Relaxed surfaces of LaCa3O4 (Pm-3m)

Miller indices refer to the conventional cell with roughly a = 4.9 Å. A slab's termination, or an adsorbate's site, needn't be the most stable one. Unless it was free, the lattice is the bulk crystal's, which may come from another functional.

A (100) slab with CaLaO2 beyond the crystal's formula (Ca7La3O10), relaxed in r2SCAN:
20
Lattice="4.9118 0 0 0 4.9118 0 0 0 25.4635" pbc="T T F"
La 0 0 7.703
Ca 2.456 2.456 7.946
O 2.456 0 7.983
O 0 2.456 7.983
O 0 0 10.156
Ca 2.456 0 10.303
Ca 0 2.456 10.303
O 2.456 2.456 10.299
La 0 0 12.732
O 2.456 0 12.732
O 0 2.456 12.732
Ca 2.456 2.456 12.732
Ca 2.456 0 15.161
Ca 0 2.456 15.161
O 2.456 2.456 15.164
O 0 0 15.307
O 2.456 0 17.481
O 0 2.456 17.481
Ca 2.456 2.456 17.517
La 0 0 17.76

A (100) slab with La2O4 beyond the crystal's formula (Ca12La6O20), relaxed in r2SCAN:
38
Lattice="4.9118 0 0 0 9.8235 0 0 0 25.4635" pbc="T T F"
La 0 0.203 7.643
La 0 4.709 7.643
O 2.456 5.09 7.945
O 0 7.368 7.938
Ca 2.456 7.368 7.899
O 2.456 9.645 7.945
O 0 2.456 8.032
O 0 0.051 10.199
Ca 2.456 0.128 10.185
Ca 2.456 4.783 10.185
O 0 4.861 10.199
Ca 0 7.368 10.178
Ca 0 2.456 10.279
O 2.456 7.368 10.278
O 2.456 2.456 10.593
O 0 7.368 12.64
Ca 2.456 7.368 12.622
La 0 0 12.732
O 2.456 0 12.732
La 0 4.912 12.732
O 2.456 4.912 12.732
O 0 2.456 12.823
Ca 2.456 2.456 12.841
O 2.456 7.368 14.871
O 2.456 2.456 15.185
Ca 0 7.368 15.185
Ca 0 2.456 15.286
O 0 4.962 15.265
Ca 2.456 5.04 15.278
Ca 2.456 9.695 15.278
O 0 9.773 15.265
O 0 7.368 17.432
O 2.456 0.178 17.518
O 0 2.456 17.526
O 2.456 4.733 17.518
Ca 2.456 2.456 17.565
La 0 5.114 17.821
La 0 9.621 17.821

A (100) slab with Ca2O2 beyond the crystal's formula (Ca8La2O10), relaxed in r2SCAN:
20
Lattice="4.9118 0 0 0 4.9118 0 0 0 25.4635" pbc="T T F"
Ca 2.456 0 7.727
Ca 0 2.456 7.727
O 0 0 7.877
O 2.456 2.456 7.957
La 0 0 10.245
O 2.456 0 10.255
O 0 2.456 10.255
Ca 2.456 2.456 10.26
O 0 0 12.732
Ca 2.456 0 12.732
Ca 0 2.456 12.732
O 2.456 2.456 12.732
La 0 0 15.218
O 2.456 0 15.209
O 0 2.456 15.209
Ca 2.456 2.456 15.203
O 2.456 2.456 17.506
O 0 0 17.586
Ca 2.456 0 17.737
Ca 0 2.456 17.737

A (100) slab with Ca4O2 beyond the crystal's formula (Ca16La4O18), relaxed in r2SCAN:
38
Lattice="6.9463 0 0 0 6.9463 0 0 0 25.4635" pbc="T T F"
Ca 1.796 1.677 7.724
Ca 5.15 1.677 7.724
Ca 1.796 5.27 7.724
Ca 5.15 5.27 7.724
O 0 0 7.839
O 3.473 3.473 7.839
O 3.473 0 7.922
La 0 0 10.236
La 3.473 3.473 10.236
Ca 3.473 0 10.3
O 1.746 1.727 10.253
O 5.2 1.727 10.253
O 1.746 5.22 10.253
O 5.2 5.22 10.253
Ca 0 3.473 10.358
O 0 0 12.732
O 3.473 0 12.732
Ca 1.747 1.726 12.732
Ca 5.199 1.726 12.732
O 0 3.473 12.732
O 3.473 3.473 12.732
Ca 1.747 5.22 12.732
Ca 5.199 5.22 12.732
Ca 0 3.473 15.106
La 0 0 15.227
Ca 3.473 0 15.164
O 1.746 1.727 15.211
O 5.2 1.727 15.211
La 3.473 3.473 15.227
O 1.746 5.22 15.211
O 5.2 5.22 15.211
O 3.473 0 17.541
O 0 0 17.625
O 3.473 3.473 17.625
Ca 1.796 1.677 17.74
Ca 5.15 1.677 17.74
Ca 1.796 5.27 17.74
Ca 5.15 5.27 17.74

A (100) slab with Ca2 beyond the crystal's formula (Ca14La4O16), relaxed in r2SCAN:
34
Lattice="6.9463 0 0 0 6.9463 0 0 0 25.4635" pbc="T T F"
Ca 1.843 6.934 6.867
Ca 5.213 1.582 7.372
Ca 5.214 5.36 7.38
O 6.776 6.945 7.81
O 3.726 6.945 7.956
La 3.405 3.472 10.041
La 0.041 0.001 10.137
Ca 3.5 0 10.249
Ca 6.917 3.473 10.329
O 5.204 1.741 10.378
O 1.752 1.752 10.443
O 1.752 5.195 10.443
O 5.205 5.205 10.374
O 0 0 12.732
O 3.473 0 12.732
Ca 5.181 1.738 12.713
O 0 3.473 12.732
O 3.473 3.473 12.732
Ca 5.181 5.208 12.712
Ca 1.765 1.738 12.751
Ca 1.765 5.208 12.75
O 5.195 1.752 15.021
O 5.195 5.195 15.02
O 1.742 1.741 15.089
Ca 0.029 3.473 15.135
O 1.742 5.206 15.086
Ca 3.446 0 15.214
La 6.905 6.945 15.326
La 3.541 3.474 15.423
O 3.22 0.001 17.508
O 0.17 0.001 17.654
Ca 1.732 1.586 18.083
Ca 1.733 5.365 18.092
Ca 5.103 0.012 18.597

A (100) slab with Ca4 beyond the crystal's formula (Ca16La4O16), relaxed in r2SCAN:
36
Lattice="4.9118 0 0 0 9.8235 0 0 0 25.4635" pbc="T T F"
Ca 0 2.854 6.777
Ca 2.456 9.54 7.071
Ca 2.456 5.054 7.718
Ca 0 7.234 7.707
O 0 4.958 7.758
O 2.456 7.357 7.841
La 0 0.158 10.077
O 0 7.395 10.129
La 0 4.776 10.194
O 2.456 4.892 10.238
Ca 2.456 7.424 10.203
O 2.456 0.011 10.426
Ca 2.456 2.425 10.422
O 0 2.427 10.65
O 2.456 7.34 12.64
Ca 0 7.395 12.561
O 0 0 12.732
Ca 2.456 0 12.732
O 0 4.912 12.732
Ca 2.456 4.912 12.732
O 2.456 2.483 12.824
Ca 0 2.428 12.902
O 0 7.396 14.813
Ca 2.456 7.399 15.042
O 2.456 9.812 15.038
O 2.456 4.932 15.226
O 0 2.429 15.334
Ca 2.456 2.4 15.261
La 0 5.048 15.27
La 0 9.665 15.386
O 2.456 2.467 17.623
Ca 2.456 4.769 17.746
O 0 4.866 17.706
Ca 0 2.589 17.757
Ca 2.456 0.284 18.393
Ca 0 6.97 18.687
